Relaxed structures from a DFT study of the aqueous equilibrium [Mn(H2O)6]²⁺ + H3SiO4⁻ ⇌ [Mn(H3SiO4)(H2O)5]⁺ + H2O; ligand, in any protonation state: silicate

They can include metastable forms and fragments. Learned potentials proposed many of the starting structures.

A dissolved species (13 H, 1 Mn, 9 O and 1 Si atoms, charge +1, sextet), relaxed in B3LYP-D4 in a continuum of water:
24
pbc="F F F"
Mn 0.768 -0.404 0.348
O -0.593 -0.697 -1.157
Si -1.817 0.232 -1.519
O -1.216 1.739 -1.9
O -2.816 -0.275 -2.73
O -2.804 0.355 -0.187
O 0.804 -2.574 0.934
O -0.906 0.086 1.804
O 1.007 1.768 -0.256
O 2.073 0.013 2.127
O 2.641 -0.789 -0.83
H -1.722 0.25 1.276
H 0.26 1.996 -0.857
H 3.254 -0.041 -0.912
H 0.804 -2.765 1.886
H 2.958 -0.385 2.109
H -2.453 -0.327 -3.627
H -3.57 0.947 -0.207
H -1.831 2.456 -2.117
H -0.783 0.878 2.349
H 0.081 -3.107 0.566
H 3.189 -1.541 -0.555
H 0.972 2.416 0.465
H 1.701 -0.23 2.99

A dissolved species (15 H, 1 Mn, 10 O and 1 Si atoms, charge +1, sextet), relaxed in B3LYP-D4 in a continuum of water:
27
pbc="F F F"
Mn 0.683 -0.186 0.053
O -1.199 -0.896 -0.217
Si -2.565 -0.094 -0.206
O -2.507 1.013 -1.454
O -3.934 -0.971 -0.493
O -2.833 0.707 1.218
O 1.622 -2.42 -0.011
O 2.711 0.676 0.315
O -0.149 1.508 1.618
O 0.121 1.85 -1.091
O 0.929 -1.026 2.218
O 1.377 -0.511 -2.16
H -3.236 1.647 -1.532
H -4.221 -1.596 0.19
H -2.004 1.085 1.58
H 1.034 -3.066 -0.434
H 2.467 -2.509 -0.48
H 3.346 0.503 -0.399
H 3.176 0.45 1.136
H 0.238 1.565 2.505
H 0.005 2.373 1.207
H -0.804 1.726 -1.4
H 0.639 2.053 -1.884
H 1.46 -1.828 2.087
H 1.417 -0.491 2.863
H 0.783 -0.114 -2.816
H 1.443 -1.445 -2.414

A dissolved species (11 H, 1 Mn, 8 O and 1 Si atoms, charge +1, sextet), relaxed in B3LYP-D4 in a continuum of water:
21
pbc="F F F"
Mn -0.27 0.452 0.873
O 1.555 -1.279 -1.676
Si -0.089 -1.546 -1.796
O -0.579 -1.062 -3.3
O -0.774 -0.819 -0.57
O -0.418 -3.161 -1.761
O -2.335 0.742 1.639
O 1.908 0.374 0.43
O 0.209 -0.266 2.87
O -0.184 2.592 0.46
H 2.136 -1.539 -2.407
H -0.418 -0.14 -3.55
H -0.138 -3.702 -2.514
H -2.503 1.457 2.273
H -3.029 0.826 0.965
H 2 -0.173 -0.389
H 2.348 1.218 0.243
H -0.406 -0.094 3.603
H 1.099 -0.11 3.224
H -0.795 3.191 0.92
H 0.679 3.038 0.461

A dissolved species (13 H, 1 Mn, 9 O and 1 Si atoms, charge +1, sextet), relaxed in B3LYP-D4 in a continuum of water:
24
pbc="F F F"
Mn 0.394 0.539 0.664
O -0.783 -1.137 0.532
Si -1.42 -1.745 -0.779
O -2.423 -0.605 -1.458
O -0.176 -2.084 -1.837
O -2.366 -3.084 -0.612
O 1.893 -0.406 2.044
O -0.544 1.415 2.504
O 1.741 2.338 0.635
O 1.562 -0.043 -1.197
O -1.1 1.675 -0.604
H -2.835 -0.779 -2.318
H -0.38 -2.451 -2.71
H -1.943 -3.905 -0.319
H 2.801 -0.064 2.01
H 1.98 -1.37 1.97
H -1.077 2.218 2.387
H 0.048 1.605 3.25
H 2.053 2.624 -0.238
H 1.394 3.14 1.059
H 1.121 -0.836 -1.581
H 2.483 -0.301 -1.04
H -0.734 2.232 -1.309
H -1.688 1.025 -1.052

A dissolved species (11 H, 1 Mn, 8 O and 1 Si atoms, charge +1, sextet), relaxed in B3LYP-D4 in a continuum of water:
21
pbc="F F F"
Mn -0.74 0.675 0.184
O -0.268 -1.241 -0.067
Si 1.04 -2.123 -0.175
O 0.889 -3.481 0.747
O 2.315 -1.186 0.361
O 1.418 -2.692 -1.681
O -2.916 0.409 -0.167
O 1.337 1.313 0.669
O -0.669 2.037 -1.516
O -1.308 1.451 2.136
H -3.47 1.198 -0.281
H 1.73 1.993 0.099
H -1.498 2.412 -1.854
H -2.227 1.718 2.3
H 3.223 -1.497 0.233
H 1.572 -4.164 0.671
H 1.619 -2.04 -2.368
H -0.029 2.767 -1.507
H 1.899 0.506 0.563
H -3.164 -0.187 -0.893
H -0.752 2.135 2.544

A dissolved species with 12 outer waters (37 H, 1 Mn, 21 O and 1 Si atoms, charge +1, sextet), relaxed in B3LYP-D4 in a continuum of water:
60
pbc="F F F"
Mn 0.612 -0.569 0.258
O -0.843 -0.451 -1.2
Si -1.956 0.676 -1.372
O -1.297 2.197 -1.52
O -2.914 0.45 -2.686
O -2.84 0.739 0.024
O 0.556 -2.845 0.421
O -1.017 -0.251 1.793
O 0.984 1.675 0.088
O 2.16 -0.649 1.894
O 2.25 -0.982 -1.262
H -1.78 0.171 1.33
H 0.191 2.142 -0.249
H 2.607 -0.139 -1.628
H 0.051 -3.042 1.251
H 2.821 -1.313 1.599
H -3.059 -0.487 -2.977
H -3.49 1.476 0.169
H -0.708 2.335 -2.313
H -0.8 0.298 2.584
H -0.003 -3.154 -0.327
H 2.98 -1.461 -0.823
H 1.256 2.071 0.947
H 1.81 -0.995 2.756
O -4.538 2.816 0.34
H -4.682 3.051 1.269
H -3.936 3.518 -0.017
O -0.099 1.053 4.007
H 0.646 1.58 3.633
H -0.589 1.642 4.601
O 2.014 2.027 2.574
H 2.771 2.568 2.844
H 2.363 1.125 2.394
O 1.05 -1.426 4.255
H 0.605 -0.556 4.391
H 1.624 -1.556 5.024
O -0.86 -2.864 2.752
H -1.164 -1.986 2.432
H -0.176 -2.608 3.406
O -2.696 4.449 -0.856
H -2.128 3.678 -1.106
H -2.156 4.975 -0.247
O 0.408 2.385 -3.586
H 1.267 2.161 -3.158
H 0.531 3.269 -3.965
O 1.422 -2.699 -3.315
H 2.03 -3.453 -3.3
H 1.756 -2.092 -2.615
O 3.355 -2.758 0.567
H 2.441 -3.113 0.521
H 3.935 -3.508 0.764
O -3.219 -2.174 -3.422
H -2.432 -2.585 -2.986
H -3.079 -2.302 -4.372
O 2.608 1.587 -2.092
H 2.148 1.789 -1.241
H 3.43 2.099 -2.085
O -1.007 -2.963 -1.957
H -0.211 -3.025 -2.531
H -1.004 -1.997 -1.682
